Relaxed crystal structures

ZrVZn (P4/nmm), relaxed in r2SCAN:
{"group": "P4/nmm", "origin": 2, "cell": {"a": 3.089, "c": 10.545}, "sites": [["Zr", "2c", 0.25, 0.25, 0.239], ["V", "2c", 0.25, 0.25, 0.9417], ["Zn", "2c", 0.25, 0.25, 0.5668]]}

ZrVZn (Imma), relaxed in r2SCAN:
{"group": "Imma", "cell": {"a": 5.352, "b": 5.056, "c": 7.587}, "sites": [["Zr", "4e", 0, 0.25, 0.1296], ["V", "4b", 0, 0, 0.5], ["Zn", "4d", 0.25, 0.25, 0.75]]}

ZrVZn (P4mm), relaxed in r2SCAN:
{"group": "P4mm", "cell": {"a": 3.093, "c": 73.54}, "sites": [["V", "1a", 0, 0, 0], ["V", "1b", 0.5, 0.5, 0.0189], ["V", "1a", 0, 0, 0.0385], ["V", "1b", 0.5, 0.5, 0.059], ["V", "1a", 0, 0, 0.0784], ["V", "1b", 0.5, 0.5, 0.0983], ["V", "1a", 0, 0, 0.1184], ["V", "1b", 0.5, 0.5, 0.138], ["V", "1a", 0, 0, 0.1581], ["V", "1b", 0.5, 0.5, 0.178], ["V", "1a", 0, 0, 0.1975], ["V", "1b", 0.5, 0.5, 0.2176], ["V", "1a", 0, 0, 0.2374], ["V", "1b", 0.5, 0.5, 0.2567], ["Zr", "1a", 0, 0, 0.2832], ["Zr", "1a", 0, 0, 0.3351], ["Zr", "1a", 0, 0, 0.3867], ["Zr", "1a", 0, 0, 0.4383], ["Zr", "1a", 0, 0, 0.4897], ["Zr", "1a", 0, 0, 0.5412], ["Zr", "1a", 0, 0, 0.5927], ["Zr", "1a", 0, 0, 0.6441], ["Zr", "1a", 0, 0, 0.6956], ["Zr", "1a", 0, 0, 0.7471], ["Zr", "1a", 0, 0, 0.7986], ["Zr", "1a", 0, 0, 0.8501], ["Zr", "1a", 0, 0, 0.9016], ["Zr", "1a", 0, 0, 0.953], ["Zn", "1b", 0.5, 0.5, 0.3097], ["Zn", "1b", 0.5, 0.5, 0.361], ["Zn", "1b", 0.5, 0.5, 0.4125], ["Zn", "1b", 0.5, 0.5, 0.464], ["Zn", "1b", 0.5, 0.5, 0.5155], ["Zn", "1b", 0.5, 0.5, 0.5669], ["Zn", "1b", 0.5, 0.5, 0.6184], ["Zn", "1b", 0.5, 0.5, 0.6699], ["Zn", "1b", 0.5, 0.5, 0.7213], ["Zn", "1b", 0.5, 0.5, 0.7728], ["Zn", "1b", 0.5, 0.5, 0.8244], ["Zn", "1b", 0.5, 0.5, 0.8759], ["Zn", "1b", 0.5, 0.5, 0.9274], ["Zn", "1b", 0.5, 0.5, 0.9792]]}

ZrVZn (P-4m2), relaxed in r2SCAN:
{"group": "P-4m2", "cell": {"a": 5.215, "c": 7.404}, "sites": [["Zr", "1d", 0, 0, 0.5], ["Zr", "1b", 0.5, 0.5, 0], ["Zr", "2g", 0, 0.5, 0.2457], ["V", "4j", 0.2452, 0, 0.1233], ["Zn", "4k", 0.2511, 0.5, 0.6235]]}

ZrVZn (R3m), relaxed in r2SCAN:
{"group": "R3m", "cell": {"a": 5.247, "c": 25.481}, "sites": [["V", "3a", 0, 0, 0.002], ["V", "9b", 0.1645, 0.8355, 0.084], ["Zn", "3a", 0, 0, 0.5022], ["Zn", "9b", 0.4994, 0.5006, 0.2511], ["Zr", "3a", 0, 0, 0.1871], ["Zr", "3a", 0, 0, 0.3127], ["Zr", "3a", 0, 0, 0.6889], ["Zr", "3a", 0, 0, 0.8126]]}

ZrVZn (Pmma), relaxed in r2SCAN:
{"group": "Pmma", "cell": {"a": 8.314, "b": 5.248, "c": 9.2}, "sites": [["V", "2a", 0, 0, 0], ["V", "2e", 0.25, 0, 0.8359], ["V", "4k", 0.25, 0.2563, 0.0845], ["Zn", "2d", 0, 0.5, 0.5], ["Zn", "2f", 0.25, 0.5, 0.333], ["Zn", "4k", 0.25, 0.244, 0.5862], ["Zr", "4i", 0.0653, 0, 0.3299], ["Zr", "4j", 0.0639, 0.5, 0.8341]]}

ZrVZn (Pmma), relaxed in r2SCAN:
{"group": "Pmma", "cell": {"a": 4.631, "b": 3.254, "c": 39.935}, "sites": [["V", "2e", 0.25, 0, 0.023], ["V", "2f", 0.25, 0.5, 0.9769], ["V", "2e", 0.25, 0, 0.9295], ["V", "2f", 0.25, 0.5, 0.0693], ["V", "2e", 0.25, 0, 0.1155], ["V", "2f", 0.25, 0.5, 0.8837], ["Zr", "2e", 0.25, 0, 0.8272], ["Zn", "2f", 0.25, 0.5, 0.1671], ["Zr", "2e", 0.25, 0, 0.2296], ["Zn", "2f", 0.25, 0.5, 0.7662], ["Zr", "2e", 0.25, 0, 0.7078], ["Zn", "2f", 0.25, 0.5, 0.2894], ["Zr", "2e", 0.25, 0, 0.3502], ["Zn", "2f", 0.25, 0.5, 0.6481], ["Zr", "2e", 0.25, 0, 0.589], ["Zn", "2f", 0.25, 0.5, 0.4098], ["Zr", "2e", 0.25, 0, 0.4698], ["Zn", "2f", 0.25, 0.5, 0.5292]]}

ZrVZn (P4mm), relaxed in r2SCAN:
{"group": "P4mm", "cell": {"a": 3.092, "c": 105.095}, "sites": [["V", "1a", 0, 0, 0], ["V", "1b", 0.5, 0.5, 0.0132], ["V", "1a", 0, 0, 0.027], ["V", "1b", 0.5, 0.5, 0.0413], ["V", "1a", 0, 0, 0.0549], ["V", "1b", 0.5, 0.5, 0.0688], ["V", "1a", 0, 0, 0.0828], ["V", "1b", 0.5, 0.5, 0.0964], ["V", "1a", 0, 0, 0.1108], ["V", "1b", 0.5, 0.5, 0.1245], ["V", "1a", 0, 0, 0.1383], ["V", "1b", 0.5, 0.5, 0.1528], ["V", "1a", 0, 0, 0.1664], ["V", "1b", 0.5, 0.5, 0.1803], ["V", "1a", 0, 0, 0.1944], ["V", "1b", 0.5, 0.5, 0.208], ["V", "1a", 0, 0, 0.2219], ["V", "1b", 0.5, 0.5, 0.2358], ["V", "1a", 0, 0, 0.2496], ["V", "1b", 0.5, 0.5, 0.2632], ["Zr", "1a", 0, 0, 0.2817], ["Zr", "1a", 0, 0, 0.318], ["Zr", "1a", 0, 0, 0.3542], ["Zr", "1a", 0, 0, 0.3903], ["Zr", "1a", 0, 0, 0.4263], ["Zr", "1a", 0, 0, 0.4624], ["Zr", "1a", 0, 0, 0.4984], ["Zr", "1a", 0, 0, 0.5345], ["Zr", "1a", 0, 0, 0.5705], ["Zr", "1a", 0, 0, 0.6066], ["Zr", "1a", 0, 0, 0.6426], ["Zr", "1a", 0, 0, 0.6787], ["Zr", "1a", 0, 0, 0.7147], ["Zr", "1a", 0, 0, 0.7508], ["Zr", "1a", 0, 0, 0.7868], ["Zr", "1a", 0, 0, 0.8229], ["Zr", "1a", 0, 0, 0.8589], ["Zr", "1a", 0, 0, 0.895], ["Zr", "1a", 0, 0, 0.9311], ["Zr", "1a", 0, 0, 0.9671], ["Zn", "1b", 0.5, 0.5, 0.3003], ["Zn", "1b", 0.5, 0.5, 0.3361], ["Zn", "1b", 0.5, 0.5, 0.3722], ["Zn", "1b", 0.5, 0.5, 0.4083], ["Zn", "1b", 0.5, 0.5, 0.4443], ["Zn", "1b", 0.5, 0.5, 0.4804], ["Zn", "1b", 0.5, 0.5, 0.5164], ["Zn", "1b", 0.5, 0.5, 0.5525], ["Zn", "1b", 0.5, 0.5, 0.5885], ["Zn", "1b", 0.5, 0.5, 0.6246], ["Zn", "1b", 0.5, 0.5, 0.6606], ["Zn", "1b", 0.5, 0.5, 0.6967], ["Zn", "1b", 0.5, 0.5, 0.7327], ["Zn", "1b", 0.5, 0.5, 0.7688], ["Zn", "1b", 0.5, 0.5, 0.8048], ["Zn", "1b", 0.5, 0.5, 0.8409], ["Zn", "1b", 0.5, 0.5, 0.877], ["Zn", "1b", 0.5, 0.5, 0.9131], ["Zn", "1b", 0.5, 0.5, 0.9491], ["Zn", "1b", 0.5, 0.5, 0.9854]]}

ZrVZn (Imm2), relaxed in r2SCAN:
{"group": "Imm2", "cell": {"a": 5.263, "b": 16.897, "c": 9.035}, "sites": [["Zr", "4d", 0, 0.0943, 0], ["Zr", "4d", 0, 0.1574, 0.3281], ["Zr", "4d", 0, 0.343, 0.3358], ["Zr", "4d", 0, 0.4027, 1.0005], ["V", "4d", 0, 0.2557, 0.8378], ["V", "4d", 0, 0.371, 0.6629], ["V", "8e", 0.2417, 0.2442, 0.0789], ["Zn", "2a", 0, 0, 0.4967], ["Zn", "2b", 0, 0.5, 0.4936], ["Zn", "4c", 0.2467, 0, 0.2523], ["Zn", "4c", 0.2531, 0, 0.7484], ["Zn", "4d", 0, 0.1261, 0.6648]]}
